Relaxed crystal structures

Y3SiN2 (P63/mmc), relaxed in r2SCAN+rVV10:
{"group": "P6_3/mmc", "cell": {"a": 3.485, "c": 19.824}, "sites": [["Y", "2a", 0, 0, 0], ["Y", "4f", "1/3", "2/3", 0.1378], ["Si", "2b", 0, 0, 0.25], ["N", "4f", "1/3", "2/3", 0.5727]]}

Y3SiN2 (Pmmn), relaxed in r2SCAN+rVV10:
{"group": "Pmmn", "origin": 2, "cell": {"a": 19.809, "b": 3.544, "c": 5.979}, "sites": [["Y", "4f", -0.001, 0.25, 0.7458], ["Y", "4f", 0.1418, 0.25, 0.4099], ["Y", "4f", 0.8676, 0.25, 0.0851], ["N", "4f", 0.0703, 0.25, 0.0903], ["N", "4f", 0.9245, 0.25, 0.4229], ["Si", "2a", 0.25, 0.25, 0.9144], ["Si", "2b", 0.25, 0.75, 0.2035]]}

Y3SiN2 (P63/mmc), relaxed in LDA:
{"group": "P6_3/mmc", "cell": {"a": 3.425, "c": 19.675}, "sites": [["Y", "2a", 0, 0, 0], ["Y", "4f", "1/3", "2/3", 0.1369], ["Si", "2b", 0, 0, 0.25], ["N", "4f", "1/3", "2/3", 0.5726]]}

Y3GeN2 (P63/mmc), relaxed in LDA:
{"group": "P6_3/mmc", "cell": {"a": 3.43, "c": 19.78}, "sites": [["Y", "2a", 0, 0, 0], ["Y", "4f", "1/3", "2/3", 0.1357], ["Ge", "2b", 0, 0, 0.25], ["N", "4f", "1/3", "2/3", 0.5725]]}
